Relaxed surfaces of AcNiO3 (Pm-3m)

Miller indices refer to the conventional cell with roughly a = 3.9 Å. A slab's termination, or an adsorbate's site, needn't be the most stable one. Unless it was free, the lattice is the bulk crystal's, which may come from another functional.

A (110) slab (8 Ac, 8 Ni and 24 O atoms, net moment 8.1 μB), relaxed in r2SCAN with the first 16 atoms held:
40
Lattice="5.5049 0 0 0 7.7851 0 0 0 26.8098" pbc="T T F"
O 0 0 12.029
Ac 2.752 0 12.029
Ni 0 1.946 12.029
O 0 3.893 12.029
Ac 2.752 3.893 12.029
Ni 0 5.839 12.029
O 1.376 1.946 13.405
O 4.129 1.946 13.405
O 1.376 5.839 13.405
O 4.129 5.839 13.405
Ac 0 0 14.781
O 2.752 0 14.781
Ni 2.752 1.946 14.781
Ac 0 3.893 14.781
O 2.752 3.893 14.781
Ni 2.752 5.839 14.781
O 4.391 1.946 8.227
O 1.114 5.839 8.227
Ac 0 0 9.279
O 2.752 0 9.284
Ni 2.923 1.946 9.308
Ac 0 3.893 9.279
O 2.752 3.893 9.284
Ni 2.582 5.839 9.308
O 1.297 1.946 10.441
O 4.208 5.839 10.441
O 4.012 1.946 10.846
O 1.493 5.839 10.846
O 1.259 1.946 15.964
O 4.245 5.839 15.964
O 4.049 1.946 16.369
O 1.456 5.839 16.369
O 0 0 17.526
Ac 2.752 0 17.531
Ni 0.17 1.946 17.502
O 0 3.893 17.526
Ac 2.752 3.893 17.531
Ni 5.335 5.839 17.502
O 1.639 1.946 18.583
O 3.866 5.839 18.583

A (100) slab (3 Ac, 3 Ni and 9 O atoms, net moment 3.7 μB), relaxed in r2SCAN with the first 5 atoms held:
15
Lattice="3.8926 0 0 0 3.8926 0 0 0 25.5314" pbc="T T F"
Ac 0 0 11.793
O 1.946 1.946 11.793
O 1.946 0 13.739
O 0 1.946 13.739
Ni 1.946 1.946 13.739
O 1.946 1.946 7.619
Ac 0 0 8.016
O 1.946 0 9.709
O 0 1.946 9.709
Ni 1.946 1.946 9.734
O 1.946 1.946 15.632
Ac 0 0 15.815
O 1.946 0 17.512
O 0 1.946 17.512
Ni 1.946 1.946 17.617

A (211) slab (7 Ac, 7 Ni and 21 O atoms, net moment 10.9 μB), relaxed in r2SCAN:
35
Lattice="5.5049 0 0 0 6.7421 0 0 0 26.9239" pbc="T T F"
O 5.429 0.021 7.511
Ni 5.427 5.596 8.742
O 2.677 2.028 8.824
Ac 5.426 2.246 8.787
O 1.262 4.486 9.493
O 4.088 4.485 9.495
O 5.425 0.094 10.21
Ni 2.675 3.317 10.202
Ac 2.674 6.682 10.339
O 1.291 2.278 11.057
O 4.057 2.278 11.06
O 2.674 4.444 11.829
Ni 5.427 1.125 11.878
Ac 5.427 4.47 11.897
O 1.323 6.717 12.63
O 4.027 6.717 12.631
Ac 2.675 2.247 13.462
O 5.428 2.247 13.462
Ni 2.674 5.618 13.462
O 1.323 4.52 14.294
O 4.027 4.52 14.293
Ac 5.427 0.025 15.027
Ni 5.427 3.37 15.046
O 2.674 0.05 15.095
O 1.291 2.216 15.867
O 4.057 2.216 15.864
Ac 2.674 4.555 16.585
Ni 2.675 1.178 16.722
O 5.425 4.4 16.714
O 1.262 0.009 17.431
O 4.088 0.01 17.429
Ac 5.426 2.249 18.137
O 2.677 2.467 18.1
Ni 5.427 5.641 18.182
O 5.429 4.474 19.413

A (210) slab (12 Ac, 12 Ni and 36 O atoms, net moment 12 μB), relaxed in r2SCAN:
60
Lattice="7.7851 0 0 0 8.704 0 0 0 26.2448" pbc="T T F"
O 1.953 4.367 8.203
Ac 0.044 8.66 8.215
O 7.73 2.491 8.595
O 6.048 6.812 8.82
O 1.82 7.025 8.834
Ni 1.985 2.705 8.857
O 3.921 2.824 8.888
Ni 5.77 2.499 8.963
Ac 3.833 5.39 9.543
O 5.989 0.772 9.628
O 1.811 0.9 9.64
Ac 0.1 5.182 9.672
O 5.924 3.692 10.378
Ni 5.825 7.769 10.479
Ni 1.966 7.855 10.486
O 0.039 7.845 10.551
O 3.874 7.808 10.642
O 1.826 3.359 10.66
Ac 3.842 1.673 11.314
O 1.954 6.083 11.332
Ac 0.002 1.738 11.485
O 5.837 6.155 11.467
O 3.869 4.333 12.141
O 1.92 0.049 12.23
Ni 5.826 4.368 12.208
O 5.862 8.701 12.244
O 0.003 4.389 12.301
Ni 1.94 4.351 12.284
O 5.805 2.593 13
Ac 3.891 6.961 13.119
Ac 7.784 6.965 13.126
O 1.912 2.63 13.245
O 3.896 0.834 13.943
Ni 1.933 0.854 14.037
Ni 5.833 0.872 13.961
O 1.97 5.226 14.001
O 5.813 5.174 14.015
O 7.761 0.89 14.103
Ac 3.895 3.484 14.759
O 1.944 7.772 14.778
Ac 7.735 3.549 14.931
O 5.846 7.843 14.913
O 5.719 1.864 15.585
O 7.766 6.119 15.602
O 3.932 6.081 15.693
Ni 5.858 6.072 15.759
Ni 1.933 6.157 15.766
O 2.032 1.53 15.867
Ac 3.993 0.04 16.573
O 5.704 4.322 16.605
O 2.096 4.451 16.616
Ac 7.726 8.536 16.702
Ni 1.877 2.724 17.282
O 0.029 2.399 17.357
Ni 5.878 2.517 17.388
O 5.713 6.901 17.411
O 2.155 7.114 17.425
O 3.837 2.731 17.65
O 5.846 0.856 18.042
Ac 3.936 5.266 18.03

A (320) slab (10 Ac, 10 Ni and 30 O atoms, net moment 10.5 μB), relaxed in r2SCAN with the first 25 atoms held:
50
Lattice="3.8926 0 0 0 14.0348 0 0 0 28.2154" pbc="T T F"
O 1.946 3.239 11.679
O 0 10.256 11.679
Ni 1.946 10.256 11.679
O 1.946 5.938 12.218
Ac 0 12.955 12.218
O 0 1.619 12.758
Ni 1.946 1.619 12.758
O 1.946 8.637 12.758
Ac 0 4.318 13.298
O 1.946 11.336 13.298
O 1.946 0 13.838
O 0 7.017 13.838
Ni 1.946 7.017 13.838
O 1.946 2.699 14.378
Ac 0 9.716 14.378
O 1.946 5.398 14.917
O 0 12.415 14.917
Ni 1.946 12.415 14.917
Ac 0 1.08 15.457
O 1.946 8.097 15.457
O 0 3.779 15.997
Ni 1.946 3.779 15.997
O 1.946 10.796 15.997
Ac 0 6.478 16.537
O 1.946 13.495 16.537
O 1.946 12.015 8.136
Ac 0 10.94 9.06
O 1.946 3.571 9.163
Ni 1.946 13.336 9.481
O 0 13.502 9.526
Ac 0 2.249 10.078
O 1.946 9.101 10.074
Ni 1.946 4.755 10.538
O 0 5.031 10.597
O 1.946 11.899 10.761
O 1.946 0.611 10.919
Ac 0 7.592 11.274
Ni 1.946 9.07 17.104
O 0 9.35 17.126
O 1.946 2.146 17.202
O 1.946 4.861 17.495
Ac 0 11.956 17.638
O 1.946 7.444 18.004
Ni 1.946 0.395 18.152
O 0 0.613 18.168
Ac 0 3.36 18.728
O 0 5.84 19.021
O 1.946 12.793 18.951
Ni 1.946 5.868 19.15
O 1.946 4.248 19.996

A (310) slab (9 Ac, 9 Ni and 27 O atoms, net moment 9.1 μB), relaxed in r2SCAN with the first 17 atoms held:
45
Lattice="3.8926 0 0 0 12.3093 0 0 0 26.8784" pbc="T T F"
O 1.946 1.846 11.593
O 1.946 8.001 11.593
O 0 0 12.208
Ni 1.946 0 12.208
Ac 0 6.155 12.208
O 1.946 4.308 12.824
O 1.946 10.463 12.824
Ac 0 2.462 13.439
O 0 8.617 13.439
Ni 1.946 8.617 13.439
O 1.946 0.615 14.055
O 1.946 6.77 14.055
O 0 4.924 14.67
Ni 1.946 4.924 14.67
Ac 0 11.078 14.67
O 1.946 3.077 15.286
O 1.946 9.232 15.286
O 1.946 0.495 8.112
Ni 1.946 11.079 8.594
O 0 11.082 8.702
Ac 0 4.859 8.767
O 1.946 3.306 8.957
O 1.946 9.268 9.252
Ac 0 1.107 9.577
O 0 7.222 9.599
Ni 1.946 7.505 9.722
O 1.946 5.618 10.21
O 1.946 11.682 10.428
Ni 1.946 3.677 10.928
O 0 3.78 10.916
Ac 0 9.833 10.909
O 0 1.218 15.92
Ni 1.946 1.247 15.946
Ac 0 7.458 15.965
O 1.946 11.69 16.475
O 1.946 5.359 16.6
Ac 0 3.675 17.031
O 0 9.954 17.021
Ni 1.946 9.857 17.223
O 1.946 8.003 17.536
O 1.946 1.894 17.781
Ac 0 12.127 18.245
Ni 1.946 6.296 18.295
O 0 5.913 18.387
O 1.946 10.758 18.855

A (221) slab (8 Ac, 8 Ni and 24 O atoms, net moment 8 μB), relaxed in r2SCAN with the first 17 atoms held:
40
Lattice="5.5049 0 0 2.7525 8.2574 0 0 0 26.1802" pbc="T T F"
Ac 2.752 6.422 11.144
O 5.505 6.422 11.144
Ni 2.752 0 11.793
O 1.376 4.129 11.793
O 4.129 4.129 11.793
O 2.752 1.835 12.441
Ac 5.505 1.835 12.441
Ni 2.752 3.67 13.09
O 4.129 7.799 13.09
O 6.881 7.799 13.09
O 2.752 5.505 13.739
Ac 5.505 5.505 13.739
O 1.376 3.211 14.388
O 4.129 3.211 14.388
Ni 2.752 7.34 14.388
Ac 2.752 0.917 15.036
O 5.505 0.917 15.036
O 3.819 1.244 8.271
O 2.707 7.509 8.619
Ac 5.526 7.193 8.672
Ni 5.288 0.907 9.262
O 4.172 5.062 9.334
O 6.81 5.077 9.324
Ac 2.752 2.939 9.783
O 5.569 2.735 9.95
O 1.477 0.507 10.302
Ni 5.495 4.562 10.467
O 4.255 0.381 10.686
O 4.22 7.076 15.632
Ni 5.504 2.766 15.75
O 6.943 6.885 15.961
O 5.535 4.68 16.239
Ac 2.779 4.504 16.321
Ni 5.355 6.375 17.045
O 1.399 2.22 17.086
O 4.142 2.324 17.095
Ac 2.809 8.185 17.54
Ni 2.811 1.512 18.004
O 3.787 6.003 17.978
O 5.646 7.972 18.101
